Relaxed structures: Pna21 BeSiN2(010) on Fm-3m KI(110)

3 cells of BeSiN2(010) on 2 of KI(110), with [100] along [1-10]; the film is strained by +0.1% and −0.2% in the plane and +0.2% along its normal. The learned potential PET-MAD placed the film on the substrate, for up to three pairs of terminations. DFT then relaxed up to 6 Å on each side of the interface, with the rest of the substrate held and the rest of the film rigid, and the same atoms of each slab alone.

The interface (36 Be, 16 I, 16 K, 72 N and 36 Si atoms), relaxed in r2SCAN+rVV10:
176
Lattice="4.9589 0 0 0 14.0258 0 0 0 50.4" pbc="T T F"
I 2.484 0 7.472
I 2.484 7.013 7.472
K 2.48 3.503 7.585
K 2.48 10.516 7.585
K 0.004 0.001 9.893
I 0 3.508 9.936
K 0.004 7.014 9.893
I 0 10.521 9.936
I 2.479 0 12.412
K 2.479 3.506 12.412
I 2.479 7.013 12.412
K 2.479 10.519 12.412
K 0 0 14.891
I 0 3.506 14.891
K 0 7.013 14.891
I 0 10.519 14.891
I 2.479 0 17.371
K 2.479 3.506 17.371
I 2.479 7.013 17.371
K 2.479 10.519 17.371
K 0 0 19.85
I 0 3.506 19.85
K 0 7.013 19.85
I 0 10.519 19.85
K 2.276 3.513 22.327
I 2.51 7.061 22.342
K 2.709 10.518 22.28
I 2.388 13.987 22.355
I 4.619 3.556 24.646
K 4.737 0.111 24.85
K 0.062 6.994 24.838
I 0.625 10.57 24.847
N 3.429 1.34 27.137
N 3.407 6.116 27.134
Be 3.341 2.962 27.244
N 1.691 8.344 27.202
Si 1.79 10.043 27.197
N 3.292 10.718 27.213
N 1.709 13.062 27.219
N 1.831 3.695 27.274
Si 2.007 5.33 27.434
Be 3.183 7.671 27.427
Be 3.186 12.262 27.407
Si 1.997 0.651 27.476
Be 4.233 0.742 28.547
Be 4.247 5.425 28.519
Be 4.137 10.104 28.522
N 0.832 10.669 28.529
N 0.907 1.347 28.581
Si 0.906 3.099 28.584
N 4.23 3.648 28.598
N 0.904 6.013 28.558
Si 0.849 7.774 28.574
N 4.168 8.323 28.629
Si 0.831 12.405 28.568
N 4.167 12.999 28.616
Si 3.372 3.082 30.031
N 1.726 3.638 30.04
N 1.688 8.308 30.025
Be 1.686 10.086 30.024
N 1.685 12.979 30.013
Be 1.709 0.73 30.083
N 3.388 1.329 30.052
Be 1.716 5.408 30.078
N 3.384 6.001 30.054
Si 3.334 7.754 30.057
N 3.356 10.677 30.071
Si 3.33 12.416 30.053
Si 4.192 0.739 31.472
N 0.875 1.3 31.492
Be 0.89 3.077 31.478
N 4.175 3.664 31.457
Si 4.195 5.414 31.472
N 0.875 5.978 31.491
Be 0.872 7.755 31.476
N 4.155 8.338 31.466
Si 4.185 10.09 31.47
N 0.866 10.65 31.488
Be 0.87 12.418 31.474
N 4.154 13.017 31.459
Si 1.714 0.736 32.91
N 3.351 1.301 32.891
Be 3.359 3.073 32.91
N 1.676 3.666 32.928
Si 1.714 5.411 32.91
N 3.351 5.977 32.891
Be 3.359 7.749 32.91
N 1.676 8.341 32.928
Si 1.714 10.086 32.91
N 3.351 10.652 32.891
Be 3.359 12.424 32.91
N 1.676 13.016 32.928
N 0.899 1.326 34.329
Si 0.867 3.076 34.349
N 0.899 6.002 34.329
Si 0.867 7.752 34.349
N 0.899 10.677 34.329
Si 0.867 12.427 34.349
Be 4.177 0.739 34.35
N 4.187 3.636 34.367
Be 4.177 5.414 34.35
N 4.187 8.311 34.367
Be 4.177 10.089 34.35
N 4.187 12.987 34.367
Be 1.698 0.739 35.784
N 3.379 1.326 35.804
Si 3.345 3.076 35.786
N 1.708 3.636 35.768
Be 1.698 5.414 35.784
N 3.379 6.001 35.804
Si 3.345 7.752 35.786
N 1.708 8.312 35.768
Be 1.698 10.089 35.784
N 3.379 10.677 35.804
Si 3.345 12.427 35.786
N 1.708 12.987 35.768
Si 4.194 0.736 37.223
N 0.873 1.301 37.242
Be 0.879 3.074 37.225
N 4.155 3.666 37.207
Si 4.194 5.412 37.223
N 0.873 5.976 37.242
Be 0.879 7.749 37.225
N 4.155 8.341 37.207
Si 4.194 10.087 37.223
N 0.873 10.651 37.242
Be 0.879 12.424 37.225
N 4.155 13.017 37.207
N 3.351 1.301 38.64
N 3.351 5.977 38.64
N 3.351 10.652 38.64
Si 1.714 0.736 38.66
Be 3.359 3.073 38.66
N 1.681 3.666 38.674
Si 1.714 5.411 38.66
Be 3.359 7.749 38.66
N 1.681 8.341 38.674
Si 1.714 10.086 38.66
Be 3.359 12.424 38.66
N 1.681 13.017 38.674
Be 4.183 0.733 40.048
Be 4.183 5.408 40.048
Be 4.183 10.083 40.048
N 0.899 1.329 40.068
Si 0.865 3.075 40.082
N 4.179 3.633 40.106
N 0.899 6.004 40.068
Si 0.865 7.75 40.082
N 4.179 8.308 40.106
N 0.899 10.679 40.068
Si 0.865 12.425 40.082
N 4.179 12.984 40.106
N 1.707 3.645 41.516
N 1.707 8.321 41.516
N 1.707 12.996 41.516
Be 1.736 0.751 41.609
N 3.367 1.338 41.565
Si 3.339 3.085 41.554
Be 1.736 5.426 41.609
N 3.367 6.013 41.565
Si 3.339 7.76 41.554
Be 1.736 10.101 41.609
N 3.367 10.688 41.565
Si 3.339 12.435 41.554
Si 4.439 0.656 42.712
Si 4.439 5.331 42.712
Si 4.439 10.007 42.712
Be 0.749 2.953 42.754
Be 0.749 7.628 42.754
Be 0.749 12.304 42.754
N 4.223 3.695 42.897
N 4.223 8.37 42.897
N 4.223 13.046 42.897
N 0.909 1.391 42.964
N 0.909 6.066 42.964
N 0.909 10.741 42.964

The strained slab of Pna21 BeSiN2(010) alone (36 Be, 72 N and 36 Si atoms), relaxed in r2SCAN+rVV10:
144
Lattice="4.9589 0 0 0 14.0258 0 0 0 28.8" pbc="T T F"
N 3.389 1.392 6.488
N 3.389 6.067 6.488
N 3.389 10.742 6.488
N 1.744 3.699 6.559
N 1.744 8.374 6.559
N 1.744 13.049 6.559
Si 1.958 0.66 6.738
Be 3.24 2.959 6.688
Si 1.958 5.335 6.737
Be 3.24 7.634 6.688
Si 1.958 10.01 6.738
Be 3.24 12.309 6.688
Be 4.214 0.752 7.853
N 0.887 1.34 7.893
Si 0.863 3.09 7.902
N 4.189 3.652 7.944
Be 4.214 5.428 7.853
N 0.887 6.015 7.893
Si 0.863 7.765 7.902
N 4.189 8.328 7.944
Be 4.214 10.103 7.853
N 0.887 10.69 7.893
Si 0.863 12.44 7.902
N 4.189 13.003 7.944
Be 1.708 0.737 9.401
N 3.379 1.332 9.391
Si 3.347 3.08 9.377
N 1.701 3.638 9.356
Be 1.708 5.413 9.401
N 3.379 6.007 9.391
Si 3.347 7.755 9.377
N 1.701 8.313 9.356
Be 1.708 10.088 9.401
N 3.379 10.682 9.391
Si 3.348 12.431 9.378
N 1.701 12.988 9.356
Si 4.193 0.743 10.802
N 0.874 1.306 10.822
Be 0.88 3.079 10.805
N 4.164 3.67 10.792
Si 4.193 5.419 10.802
N 0.874 5.981 10.823
Be 0.879 7.755 10.805
N 4.164 8.345 10.792
Si 4.193 10.094 10.802
N 0.874 10.656 10.823
Be 0.88 12.43 10.805
N 4.164 13.02 10.792
Si 1.717 0.741 12.24
N 3.354 1.306 12.22
Be 3.362 3.078 12.239
Si 1.717 5.416 12.24
N 3.354 5.981 12.22
Be 3.362 7.754 12.239
Si 1.717 10.091 12.24
N 3.354 10.657 12.22
Be 3.362 12.429 12.239
N 1.679 3.671 12.258
N 1.679 8.346 12.258
N 1.679 13.021 12.258
Be 4.18 0.744 13.68
N 0.901 1.331 13.659
Si 0.87 3.081 13.678
N 4.19 3.641 13.697
Be 4.18 5.419 13.68
N 0.901 6.007 13.659
Si 0.87 7.756 13.678
N 4.19 8.316 13.697
Be 4.18 10.094 13.68
N 0.901 10.682 13.659
Si 0.87 12.432 13.678
N 4.19 12.992 13.697
Be 1.701 0.744 15.114
N 3.382 1.331 15.134
Si 3.349 3.081 15.116
N 1.71 3.641 15.097
Be 1.701 5.419 15.114
N 3.382 6.006 15.134
Si 3.349 7.757 15.116
N 1.71 8.316 15.097
Be 1.701 10.094 15.114
N 3.382 10.681 15.134
Si 3.349 12.432 15.116
N 1.71 12.992 15.097
N 4.158 3.671 16.536
N 4.158 8.346 16.536
N 4.158 13.021 16.536
Si 4.197 0.741 16.553
N 0.876 1.305 16.572
Be 0.883 3.079 16.555
Si 4.197 5.417 16.553
N 0.876 5.981 16.572
Be 0.883 7.754 16.555
Si 4.197 10.092 16.553
N 0.876 10.656 16.572
Be 0.883 12.429 16.555
Si 1.717 0.741 17.99
N 3.354 1.306 17.97
Be 3.362 3.078 17.989
N 1.684 3.671 18.004
Si 1.717 5.416 17.99
N 3.354 5.981 17.97
Be 3.362 7.754 17.989
N 1.684 8.346 18.004
Si 1.717 10.091 17.99
N 3.354 10.657 17.97
Be 3.362 12.429 17.989
N 1.684 13.022 18.004
Be 4.186 0.738 19.378
N 0.901 1.334 19.398
Si 0.868 3.08 19.412
N 4.182 3.638 19.436
Be 4.186 5.413 19.378
N 0.901 6.009 19.398
Si 0.868 7.755 19.412
N 4.182 8.313 19.436
Be 4.186 10.088 19.378
N 0.901 10.684 19.398
Si 0.868 12.43 19.412
N 4.182 12.988 19.436
N 1.71 3.65 20.846
N 1.71 8.326 20.846
N 1.71 13.001 20.846
Be 1.739 0.756 20.939
N 3.37 1.343 20.895
Si 3.342 3.09 20.884
Be 1.739 5.431 20.939
N 3.37 6.018 20.895
Si 3.342 7.765 20.884
Be 1.739 10.106 20.939
N 3.37 10.693 20.895
Si 3.342 12.44 20.884
Si 4.442 0.661 22.041
Si 4.442 5.336 22.041
Si 4.442 10.011 22.041
Be 0.752 2.958 22.083
Be 0.752 7.633 22.083
Be 0.752 12.309 22.083
N 4.226 3.7 22.227
N 4.226 8.375 22.227
N 4.226 13.051 22.227
N 0.912 1.396 22.294
N 0.912 6.071 22.294
N 0.912 10.746 22.294

The interface (36 Be, 16 I, 16 K, 72 N and 36 Si atoms), relaxed in r2SCAN+rVV10:
176
Lattice="4.9589 0 0 0 14.0258 0 0 0 50.4" pbc="T T F"
I 2.484 0 7.472
I 2.484 7.013 7.472
K 2.48 3.503 7.584
K 2.48 10.516 7.584
K 0.004 0.001 9.893
I 0 3.508 9.935
K 0.004 7.014 9.893
I 0 10.521 9.935
I 2.479 0 12.411
K 2.479 3.506 12.411
I 2.479 7.013 12.411
K 2.479 10.519 12.411
K 0 0 14.891
I 0 3.506 14.891
K 0 7.013 14.891
I 0 10.519 14.891
I 2.479 0 17.37
K 2.479 3.506 17.37
I 2.479 7.013 17.37
K 2.479 10.519 17.37
K 0 0 19.849
I 0 3.506 19.849
K 0 7.013 19.849
I 0 10.519 19.849
K 2.697 3.504 22.346
K 2.263 10.493 22.25
I 2.566 13.967 22.32
I 2.437 7.047 22.369
I 0.349 3.487 24.658
K 0.215 0.02 24.809
I 4.299 10.587 24.844
K 4.866 7.042 24.903
N 3.236 8.261 27.133
N 3.23 13.022 27.133
N 1.515 1.296 27.214
N 3.108 3.602 27.243
N 1.549 6.026 27.227
Si 3.185 9.924 27.175
N 1.671 10.676 27.242
Be 1.613 2.96 27.267
Si 3.005 0.578 27.442
Si 3.002 5.205 27.416
Be 1.81 12.268 27.411
Be 1.812 7.626 27.46
Be 3.998 3.049 28.549
Be 4.05 7.728 28.509
N 4.098 10.612 28.504
Be 4.087 12.357 28.479
Si 0.679 0.693 28.601
N 4.022 1.289 28.596
N 0.694 3.626 28.613
Si 0.677 5.375 28.584
N 4.023 5.959 28.563
N 0.769 8.302 28.615
Si 0.772 10.054 28.558
N 0.765 12.971 28.609
N 1.497 1.284 30.031
Si 1.526 3.042 30.04
N 1.496 5.956 30.03
Be 3.213 10.042 30.024
N 1.532 10.629 30.035
Be 3.168 0.684 30.094
N 3.164 3.605 30.076
Be 3.164 5.365 30.085
Si 1.555 7.715 30.058
N 3.197 8.273 30.056
Si 1.558 12.373 30.059
N 3.194 12.949 30.055
Be 0.706 0.694 31.481
N 3.989 1.285 31.494
Si 4.014 3.037 31.476
N 0.693 3.597 31.462
Be 0.704 5.369 31.478
N 3.988 5.962 31.493
Si 4.025 7.715 31.473
N 0.707 8.272 31.467
Be 0.718 10.046 31.472
N 4 10.633 31.488
Si 4.026 12.381 31.472
N 0.706 12.95 31.461
Si 3.178 0.697 32.914
N 1.539 1.256 32.932
Be 1.529 3.034 32.916
N 3.209 3.622 32.894
Si 3.178 5.372 32.914
N 1.539 5.932 32.932
Be 1.529 7.709 32.916
N 3.209 8.297 32.894
Si 3.178 10.047 32.914
N 1.539 10.607 32.932
Be 1.529 12.385 32.916
N 3.209 12.972 32.894
N 4.018 1.256 34.333
Be 4.009 3.034 34.349
N 4.018 5.932 34.333
Be 4.009 7.71 34.349
N 4.018 10.607 34.333
Be 4.009 12.385 34.349
Si 0.697 0.697 34.351
N 0.731 3.621 34.369
Si 0.697 5.372 34.351
N 0.731 8.297 34.369
Si 0.697 10.047 34.351
N 0.731 12.972 34.369
Be 3.19 0.694 35.79
N 1.507 1.286 35.772
Si 1.546 3.032 35.788
N 3.183 3.596 35.807
Be 3.19 5.369 35.79
N 1.507 5.961 35.772
Si 1.546 7.707 35.788
N 3.183 8.271 35.807
Be 3.19 10.044 35.79
N 1.507 10.637 35.772
Si 1.546 12.382 35.788
N 3.183 12.947 35.807
Be 0.711 0.694 37.225
N 3.987 1.286 37.243
Si 4.025 3.031 37.225
N 0.703 3.597 37.206
Be 0.711 5.369 37.225
N 3.987 5.961 37.243
Si 4.025 7.707 37.225
N 0.703 8.272 37.206
Be 0.711 10.044 37.225
N 3.987 10.636 37.243
Si 4.025 12.382 37.225
N 0.703 12.947 37.206
N 3.209 3.622 38.644
N 3.209 8.297 38.644
N 3.209 12.972 38.644
Si 3.178 0.697 38.664
N 1.54 1.258 38.678
Be 1.529 3.034 38.665
Si 3.178 5.372 38.664
N 1.54 5.933 38.678
Be 1.529 7.709 38.665
Si 3.178 10.047 38.664
N 1.54 10.608 38.678
Be 1.529 12.385 38.665
Be 4.017 3.025 40.05
Be 4.017 7.7 40.05
Be 4.017 12.376 40.05
Si 0.692 0.695 40.081
N 4.015 1.263 40.073
N 0.736 3.619 40.106
Si 0.692 5.37 40.081
N 4.015 5.938 40.073
N 0.736 8.294 40.106
Si 0.692 10.046 40.081
N 4.015 10.613 40.073
N 0.736 12.969 40.106
N 1.489 1.287 41.525
N 1.489 5.962 41.525
N 1.489 10.637 41.525
Be 3.154 0.697 41.625
Si 1.54 3.034 41.553
N 3.157 3.616 41.575
Be 3.154 5.372 41.625
Si 1.54 7.709 41.553
N 3.157 8.291 41.575
Be 3.154 10.048 41.625
Si 1.54 12.384 41.553
N 3.157 12.966 41.575
Be 0.487 0.596 42.744
Si 4.165 2.878 42.737
Be 0.487 5.271 42.744
Si 4.165 7.553 42.737
Be 0.487 9.947 42.744
Si 4.165 12.229 42.737
N 0.67 3.665 42.9
N 0.67 8.34 42.9
N 0.67 13.015 42.9
N 4.003 1.278 42.967
N 4.003 5.953 42.967
N 4.003 10.628 42.967

The strained slab of Pna21 BeSiN2(010) alone (36 Be, 72 N and 36 Si atoms), relaxed in r2SCAN+rVV10:
144
Lattice="4.9589 0 0 0 14.0258 0 0 0 28.8" pbc="T T F"
N 3.195 3.618 6.494
N 3.195 8.293 6.494
N 3.195 12.968 6.494
N 1.572 1.325 6.555
N 1.572 6 6.555
N 1.572 10.676 6.555
Si 3.042 0.545 6.71
Be 1.743 2.938 6.706
Si 3.042 5.22 6.71
Be 1.743 7.614 6.706
Si 3.042 9.896 6.71
Be 1.743 12.289 6.706
Be 4.046 3.035 7.832
Be 4.046 7.71 7.832
Be 4.046 12.386 7.832
Si 0.702 0.698 7.906
N 4.041 1.28 7.887
N 0.742 3.623 7.94
Si 0.702 5.373 7.906
N 4.041 5.955 7.887
N 0.742 8.298 7.94
Si 0.702 10.049 7.906
N 4.041 10.63 7.887
N 0.742 12.974 7.94
Be 3.174 0.689 9.403
N 1.502 1.28 9.361
Si 1.543 3.034 9.381
N 3.181 3.601 9.391
Be 3.174 5.364 9.403
N 1.502 5.956 9.361
Si 1.543 7.709 9.381
N 3.182 8.276 9.391
Be 3.174 10.039 9.403
N 1.502 10.631 9.361
Si 1.543 12.384 9.381
N 3.181 12.951 9.391
Be 0.705 0.694 10.804
N 3.989 1.285 10.821
Si 4.019 3.036 10.801
N 0.698 3.598 10.793
Be 0.705 5.369 10.804
N 3.989 5.96 10.821
Si 4.019 7.711 10.801
N 0.698 8.273 10.793
Be 0.706 10.044 10.804
N 3.989 10.635 10.821
Si 4.019 12.387 10.801
N 0.698 12.948 10.793
Si 3.174 0.696 12.241
Be 1.525 3.034 12.243
N 3.206 3.621 12.222
Si 3.174 5.371 12.241
Be 1.525 7.709 12.243
N 3.206 8.297 12.222
Si 3.174 10.047 12.241
Be 1.525 12.384 12.243
N 3.206 12.972 12.222
N 1.536 1.256 12.26
N 1.536 5.931 12.26
N 1.536 10.606 12.26
Si 0.694 0.696 13.679
N 4.015 1.256 13.66
Be 4.005 3.034 13.677
N 0.727 3.621 13.696
Si 0.694 5.372 13.679
N 4.015 5.931 13.66
Be 4.005 7.709 13.677
N 0.727 8.296 13.696
Si 0.694 10.047 13.679
N 4.015 10.607 13.66
Be 4.005 12.385 13.677
N 0.727 12.972 13.696
Be 3.187 0.694 15.117
N 1.504 1.286 15.099
Si 1.542 3.031 15.116
N 3.18 3.596 15.135
Be 3.187 5.369 15.117
N 1.504 5.961 15.099
Si 1.542 7.707 15.116
N 3.18 8.271 15.135
Be 3.187 10.044 15.117
N 1.504 10.636 15.099
Si 1.542 12.382 15.116
N 3.18 12.946 15.135
N 0.7 3.596 16.533
N 0.7 8.272 16.533
N 0.7 12.947 16.533
Be 0.708 0.693 16.552
N 3.983 1.286 16.571
Si 4.021 3.031 16.553
Be 0.708 5.369 16.552
N 3.983 5.961 16.571
Si 4.021 7.706 16.553
Be 0.708 10.044 16.552
N 3.983 10.636 16.571
Si 4.021 12.382 16.553
Si 3.174 0.696 17.991
N 1.537 1.258 18.005
Be 1.525 3.034 17.993
N 3.206 3.621 17.971
Si 3.174 5.371 17.991
N 1.537 5.933 18.005
Be 1.525 7.709 17.993
N 3.206 8.297 17.971
Si 3.174 10.047 17.991
N 1.537 10.608 18.005
Be 1.525 12.384 17.993
N 3.206 12.972 17.971
Si 0.688 0.695 19.409
N 4.012 1.263 19.4
Be 4.014 3.025 19.377
N 0.733 3.619 19.433
Si 0.688 5.37 19.409
N 4.012 5.938 19.4
Be 4.014 7.7 19.377
N 0.733 8.294 19.433
Si 0.688 10.045 19.409
N 4.012 10.613 19.4
Be 4.014 12.375 19.377
N 0.733 12.969 19.433
N 1.485 1.287 20.852
Si 1.537 3.034 20.88
N 3.154 3.615 20.903
N 1.485 5.962 20.852
Si 1.537 7.709 20.88
N 3.154 8.291 20.903
N 1.485 10.637 20.852
Si 1.537 12.384 20.88
N 3.154 12.966 20.903
Be 3.151 0.697 20.952
Be 3.151 5.372 20.952
Be 3.151 10.047 20.952
Be 0.484 0.596 22.072
Si 4.162 2.878 22.064
Be 0.484 5.271 22.072
Si 4.162 7.553 22.064
Be 0.484 9.946 22.072
Si 4.162 12.228 22.064
N 0.667 3.665 22.228
N 0.667 8.34 22.228
N 0.667 13.015 22.228
N 4 1.278 22.294
N 4 5.953 22.294
N 4 10.628 22.294
